Relaxed structures: GaAs/MgS0.6875Se0.3125 on GaAs(110)

Each layer is strained to the substrate's lattice, and an alloy is one quasirandom cell.

A superlattice of the two layers (As32Ga32Mg32S22Se10), relaxed in r2SCAN:
128
Lattice="7.9917 0 0 0 11.302 0 0 0 32.4378" pbc="T T T"
Ga 3.996 0.066 1.039
As 2 4.33 0.987
As 5.992 4.329 0.983
As 1.997 9.988 0.973
As 5.995 9.99 0.98
Ga 0 0.051 1.111
Ga 0 5.701 1.058
Ga 3.996 5.688 1.132
As 0 1.573 3.013
As 3.996 1.572 2.971
Ga 1.996 2.987 3.009
Ga 5.996 2.987 3.007
As 0 7.233 2.97
As 3.997 7.236 3.011
Ga 2 8.651 3.006
Ga 5.992 8.653 3.01
Ga 0 0.154 5.008
Ga 3.996 0.155 4.982
As 1.999 4.391 5.011
As 5.993 4.391 5.012
Ga 0 5.808 4.978
Ga 3.996 5.807 5.002
As 1.998 10.042 5.018
As 5.995 10.043 5.018
As 0 1.571 7.005
As 3.996 1.57 6.989
Ga 1.998 2.985 7.013
Ga 5.994 2.984 7.015
As 0 7.216 6.988
As 3.995 7.217 7.004
Ga 1.998 8.631 7.017
Ga 5.994 8.629 7.013
Ga 0 0.156 9.001
Ga 3.996 0.158 8.993
As 1.998 4.392 9.016
As 5.994 4.392 9.02
Ga 0 5.807 8.993
Ga 3.996 5.806 9.001
As 1.998 10.045 9.018
As 5.994 10.045 9.008
As 3.997 1.562 11.002
As 7.991 1.563 11.003
Ga 1.998 2.975 11.017
Ga 5.994 2.98 11.026
As 3.997 7.218 10.998
As 7.991 7.217 10.996
Ga 1.998 8.632 11.023
Ga 5.994 8.635 11.009
Ga 0 0.17 13.013
Ga 3.995 0.17 13.017
As 1.998 4.399 13.014
As 5.993 4.398 13.033
Ga 0.003 5.817 13.004
Ga 3.993 5.817 13
As 1.997 10.052 13.031
As 5.994 10.053 13.009
Ga 1.998 2.888 14.932
Ga 1.998 8.532 14.944
Ga 5.994 8.507 14.892
As 0.006 1.511 15.042
Ga 5.993 2.876 14.953
As 0.005 7.145 15.041
As 3.991 7.147 15.03
As 3.989 1.508 15.054
S 1.996 4.098 17.004
S 5.995 4.095 17.015
Mg 3.996 5.508 17.02
S 2 9.739 17.023
Se 5.992 9.76 17.041
Mg 7.991 5.518 17.052
Mg 0.069 11.241 17.081
Mg 3.928 11.251 17.114
Mg 1.998 8.248 18.983
S 0.011 1.334 19.077
S 3.985 1.332 19.13
Mg 1.996 2.73 19.057
Mg 5.996 2.709 19.056
S 0.014 6.831 19.114
S 3.981 6.834 19.062
Mg 5.993 8.192 19.054
S 1.993 4.082 21.094
S 5.999 4.082 21.093
Mg 3.99 5.459 21.058
Se 2.007 9.716 21.071
Se 5.984 9.728 21.077
Mg 0.006 11.245 21.059
Mg 0.007 5.494 21.155
Mg 3.988 11.29 21.162
Se 0.008 1.312 23.191
S 3.987 1.322 23.209
Mg 2.055 2.793 23.167
Mg 5.937 2.777 23.169
S 0.015 6.847 23.2
Se 3.98 6.847 23.182
Mg 1.936 8.35 23.216
Mg 6.056 8.29 23.162
S 1.993 4.085 25.235
S 5.999 4.083 25.23
Mg -0.001 5.487 25.235
S 2.004 9.739 25.222
Se 5.986 9.737 25.236
Mg 3.936 11.238 25.236
Mg 3.998 5.448 25.292
Mg 0.059 11.194 25.297
Mg 5.995 2.703 27.24
Mg 1.999 8.266 27.173
S 0.009 1.324 27.266
S 3.986 1.315 27.27
Mg 1.996 2.721 27.255
S 0.016 6.838 27.275
S 3.982 6.849 27.271
Mg 5.995 8.21 27.255
Se 2.005 9.72 29.245
S 1.995 4.083 29.275
S 5.997 4.084 29.257
Mg 0.004 5.493 29.337
Mg 3.993 5.46 29.268
Se 5.986 9.724 29.279
Mg 0.002 11.234 29.254
Mg 3.992 11.276 29.326
Mg 5.925 2.805 31.343
Se 0 1.324 31.399
S 3.997 1.304 31.401
Mg 2.067 2.802 31.352
S 0.001 6.874 31.399
Se 3.995 6.901 31.394
Mg 1.926 8.381 31.399
Mg 6.065 8.374 31.42
